Relaxed structures: Fm-3m CeO2(111) on F-43m GaP(111)A

4 cells of CeO2(111) on 4 of GaP(111)A, with [1-10] along [10-1]; the film is strained by +0.2% and +0.2% in the plane and −0.1% along its normal. The learned potential PET-MAD placed the film on the substrate, for up to three pairs of terminations. DFT then relaxed up to 6 Å on each side of the interface, with the rest of the substrate held and the rest of the film rigid, and the same atoms of each slab alone.

The interface (24 Ce, 32 Ga, 48 O and 32 P atoms), relaxed in r2SCAN+rVV10:
136
Lattice="7.6854 0 0 3.8427 6.6558 0 0 0 56" pbc="T T F"
Ga 1.923 3.33 6.659
P 5.766 1.111 7.634
P 1.926 1.244 7.824
P 3.729 4.374 7.824
P 7.8 4.372 7.823
Ga 5.764 5.55 8.161
Ga 3.981 2.145 8.689
Ga 7.555 2.142 8.686
Ga 9.608 5.703 8.688
P 5.77 5.548 10.726
P 3.853 2.216 11.014
P 7.681 2.215 11.013
P 9.611 5.558 11.013
Ga 1.923 3.331 11.724
Ga 5.767 3.366 11.708
Ga 3.88 6.639 11.71
Ga 7.657 6.64 11.71
P 0 0 14.077
P 3.843 0 14.077
P 1.921 3.328 14.077
P 5.764 3.328 14.077
Ga 1.921 1.109 14.861
Ga 5.764 1.109 14.861
Ga 3.843 4.437 14.861
Ga 7.685 4.437 14.861
P 1.921 1.109 17.214
P 5.764 1.109 17.214
P 3.843 4.437 17.214
P 7.685 4.437 17.214
Ga 3.843 2.219 17.999
Ga 7.685 2.219 17.999
Ga 5.764 5.546 17.999
Ga 9.607 5.546 17.999
P 3.843 2.219 20.352
P 7.685 2.219 20.352
P 5.764 5.546 20.352
P 9.607 5.546 20.352
Ga 0 0 21.136
Ga 3.843 0 21.136
Ga 1.921 3.328 21.136
Ga 5.764 3.328 21.136
P 0 0 23.489
P 3.843 0 23.489
P 1.921 3.328 23.489
P 5.764 3.328 23.489
Ga 1.921 1.109 24.274
Ga 5.764 1.109 24.274
Ga 3.843 4.437 24.274
Ga 7.685 4.437 24.274
P 1.911 1.102 26.617
P 5.774 1.102 26.617
P 3.842 4.447 26.617
P 7.686 4.436 26.648
Ga 3.842 2.217 27.34
Ga 7.685 2.208 27.447
Ga 5.756 5.549 27.447
Ga 9.614 5.549 27.45
P 3.843 2.216 29.693
P 7.686 2.01 29.79
P 5.587 5.647 29.79
P 9.783 5.646 29.792
Ga 5.842 3.37 30.251
Ga 9.525 3.371 30.25
Ga 7.685 6.559 30.25
O 1.922 3.323 32.178
O 5.762 3.323 32.177
O 7.684 6.653 32.178
O 3.843 6.652 32.49
Ce 7.685 2.173 33.048
Ce 5.728 5.563 33.048
Ce 9.643 5.563 33.046
Ce 3.842 2.214 33.074
O 1.978 1.138 33.803
O 5.707 1.139 33.803
O 3.843 4.366 33.803
O 7.685 4.433 33.788
O 7.685 2.196 35.326
O 5.748 5.551 35.327
O 9.622 5.551 35.326
O 3.842 2.214 35.376
Ce 7.685 4.433 36.136
Ce 1.923 1.106 36.161
Ce 5.762 1.106 36.161
Ce 3.842 4.431 36.161
O 5.774 3.329 36.913
O 9.597 3.329 36.914
O 7.685 6.64 36.914
O 3.842 6.651 36.927
O 1.921 1.105 38.492
O 5.764 1.105 38.492
O 3.843 4.433 38.492
O 7.685 4.433 38.492
Ce 1.921 3.323 39.274
Ce 5.764 3.323 39.274
Ce 3.843 6.651 39.274
Ce 7.685 6.651 39.274
O 3.843 2.214 40.056
O 7.685 2.214 40.056
O 5.764 5.542 40.056
O 9.607 5.542 40.056
O 1.921 3.323 41.621
O 5.764 3.323 41.621
O 3.843 6.651 41.621
O 7.685 6.651 41.621
Ce 3.843 2.214 42.403
Ce 7.685 2.214 42.403
Ce 5.764 5.542 42.403
Ce 9.607 5.542 42.403
O 1.921 1.105 43.185
O 5.764 1.105 43.185
O 3.843 4.433 43.185
O 7.685 4.433 43.185
O 3.843 2.214 44.744
O 7.686 2.214 44.744
O 5.764 5.542 44.744
O 9.607 5.542 44.744
Ce 1.919 1.107 45.515
Ce 5.762 1.107 45.515
Ce 3.841 4.435 45.515
Ce 7.683 4.435 45.515
O 1.923 3.324 46.308
O 5.766 3.324 46.308
O 3.844 6.652 46.308
O 7.687 6.652 46.308
O 1.923 1.106 47.825
O 5.766 1.106 47.825
O 3.844 4.434 47.825
O 7.687 4.434 47.825
Ce 1.923 3.323 48.621
Ce 5.766 3.323 48.621
Ce 3.844 6.651 48.621
Ce 7.687 6.651 48.621
O 3.847 2.215 49.37
O 7.689 2.215 49.37
O 5.768 5.543 49.37
O 9.611 5.543 49.37

The strained slab of Fm-3m CeO2(111) alone (24 Ce and 48 O atoms), relaxed in r2SCAN+rVV10:
72
Lattice="7.6854 0 0 3.8427 6.6558 0 0 0 30.24" pbc="T T F"
O 1.923 3.321 6.575
O 5.766 3.321 6.575
O 3.845 6.649 6.575
O 7.687 6.649 6.575
Ce 3.845 2.213 7.332
Ce 7.687 2.213 7.332
Ce 5.766 5.54 7.332
Ce 9.609 5.54 7.332
O 1.923 1.103 8.117
O 5.766 1.103 8.117
O 3.845 4.431 8.117
O 7.687 4.431 8.117
O 3.845 2.213 9.635
O 7.687 2.213 9.635
O 5.766 5.541 9.635
O 9.609 5.541 9.635
Ce 1.923 1.104 10.432
Ce 5.766 1.104 10.432
Ce 3.844 4.432 10.432
Ce 7.687 4.432 10.432
O 1.923 3.323 11.212
O 5.766 3.323 11.212
O 3.845 6.651 11.212
O 7.687 6.651 11.212
O 1.923 1.105 12.774
O 5.766 1.105 12.774
O 3.844 4.433 12.774
O 7.687 4.433 12.774
Ce 1.923 3.323 13.556
Ce 5.766 3.323 13.556
Ce 3.844 6.651 13.556
Ce 7.687 6.651 13.556
O 3.844 2.214 14.339
O 7.687 2.214 14.339
O 5.766 5.542 14.339
O 9.608 5.542 14.339
O 1.923 3.323 15.903
O 5.766 3.323 15.903
O 3.844 6.651 15.903
O 7.687 6.651 15.903
Ce 3.844 2.214 16.685
Ce 7.687 2.214 16.685
Ce 5.766 5.542 16.685
Ce 9.608 5.542 16.685
O 1.923 1.105 17.467
O 5.766 1.105 17.467
O 3.844 4.433 17.467
O 7.687 4.433 17.467
O 3.844 2.214 19.026
O 7.687 2.214 19.026
O 5.766 5.542 19.026
O 9.608 5.542 19.026
Ce 1.921 1.107 19.798
Ce 5.764 1.107 19.798
Ce 3.842 4.435 19.798
Ce 7.685 4.435 19.798
O 1.924 3.324 20.591
O 5.767 3.324 20.591
O 3.846 6.652 20.591
O 7.688 6.652 20.591
O 1.924 1.106 22.107
O 5.767 1.106 22.107
O 3.846 4.434 22.107
O 7.689 4.434 22.107
Ce 1.925 3.323 22.904
Ce 5.767 3.323 22.904
Ce 3.846 6.651 22.904
Ce 7.689 6.651 22.904
O 3.848 2.215 23.653
O 7.691 2.215 23.653
O 5.769 5.543 23.653
O 9.612 5.543 23.653

The interface (24 Ce, 32 Ga, 48 O and 32 P atoms), relaxed in r2SCAN+rVV10:
136
Lattice="7.6854 0 0 3.8427 6.6558 0 0 0 56" pbc="T T F"
P 1.968 1.134 6.718
P 5.723 1.132 6.716
P 3.847 4.384 6.713
Ga 7.689 1.789 7.733
Ga 3.846 2.219 7.712
Ga 5.399 5.758 7.728
Ga 9.983 5.757 7.731
P 3.846 2.219 10.071
P 7.688 2.243 10.053
P 5.787 5.536 10.051
P 9.59 5.536 10.05
Ga 0.003 0.001 10.843
Ga 3.846 0.019 10.837
Ga 1.941 3.321 10.838
Ga 5.75 3.321 10.838
P 0 0 13.2
P 3.843 0 13.2
P 1.921 3.328 13.2
P 5.764 3.328 13.2
Ga 1.921 1.109 13.984
Ga 5.764 1.109 13.984
Ga 3.843 4.437 13.984
Ga 7.685 4.437 13.984
P 1.921 1.109 16.337
P 5.764 1.109 16.337
P 3.843 4.437 16.337
P 7.685 4.437 16.337
Ga 3.843 2.219 17.122
Ga 7.685 2.219 17.122
Ga 5.764 5.546 17.122
Ga 9.607 5.546 17.122
P 3.843 2.219 19.475
P 7.685 2.219 19.475
P 5.764 5.546 19.475
P 9.607 5.546 19.475
Ga 0 0 20.259
Ga 3.843 0 20.259
Ga 1.921 3.328 20.259
Ga 5.764 3.328 20.259
P 0 0 22.612
P 3.843 0 22.612
P 1.921 3.328 22.612
P 5.764 3.328 22.612
Ga 1.921 1.109 23.397
Ga 5.764 1.109 23.397
Ga 3.843 4.437 23.397
Ga 7.685 4.437 23.397
P 7.703 4.43 25.687
P 1.928 1.119 25.774
P 5.763 1.113 25.783
P 3.84 4.431 25.774
Ga 7.686 2.259 26.531
Ga 5.808 5.524 26.463
Ga 9.575 5.53 26.531
Ga 3.847 2.22 26.611
P 5.894 5.476 28.791
P 7.69 2.311 28.885
P 9.531 5.502 28.885
P 3.846 2.222 29.018
Ga 7.653 0.022 29.155
Ga 3.842 0.018 29.843
Ga 1.947 3.318 29.848
Ga 5.755 3.328 29.842
P 4.723 6.159 31.09
O 4.018 0.006 31.723
O 5.855 3.189 31.722
O 1.935 3.329 31.733
O 7.629 0.045 32.388
Ce 5.746 1.131 32.993
Ce 1.953 1.15 33.03
Ce 3.834 4.408 33.03
Ce 7.691 4.446 32.953
O 3.856 2.223 33.65
O 7.725 2.321 33.671
O 5.842 5.513 33.692
O 9.549 5.478 33.67
O 1.943 1.122 35.247
O 5.776 1.114 35.223
O 3.853 4.431 35.248
O 7.693 4.446 35.292
Ce 3.861 2.221 36.139
Ce 7.698 2.237 36.107
Ce 5.788 5.545 36.109
Ce 9.608 5.545 36.107
O 0.013 0.005 36.84
O 3.86 0.016 36.858
O 1.942 3.328 36.857
O 5.77 3.324 36.858
O 3.857 2.223 38.443
O 7.699 2.223 38.443
O 5.778 5.551 38.443
O 9.621 5.551 38.443
Ce 0.014 0.004 39.225
Ce 3.857 0.004 39.225
Ce 1.935 3.332 39.225
Ce 5.778 3.332 39.225
O 1.935 1.114 40.007
O 5.778 1.114 40.007
O 3.857 4.441 40.007
O 7.699 4.441 40.007
O 0.014 0.004 41.571
O 3.857 0.004 41.571
O 1.935 3.332 41.571
O 5.778 3.332 41.571
Ce 1.935 1.114 42.353
Ce 5.778 1.114 42.353
Ce 3.857 4.441 42.353
Ce 7.699 4.441 42.353
O 3.857 2.223 43.136
O 7.699 2.223 43.136
O 5.778 5.551 43.136
O 9.621 5.551 43.136
O 1.936 1.114 44.694
O 5.778 1.114 44.694
O 3.857 4.442 44.694
O 7.7 4.442 44.694
Ce 3.855 2.221 45.466
Ce 7.697 2.221 45.466
Ce 5.776 5.549 45.466
Ce 9.619 5.549 45.466
O 0.015 0.004 46.259
O 3.858 0.004 46.259
O 1.937 3.331 46.259
O 5.779 3.331 46.259
O 3.858 2.222 47.775
O 7.701 2.222 47.775
O 5.78 5.55 47.775
O 9.622 5.55 47.775
Ce 0.015 0.005 48.572
Ce 3.858 0.005 48.572
Ce 1.937 3.333 48.572
Ce 5.78 3.333 48.572
O 1.939 1.112 49.321
O 5.782 1.112 49.321
O 3.86 4.44 49.321
O 7.703 4.44 49.321
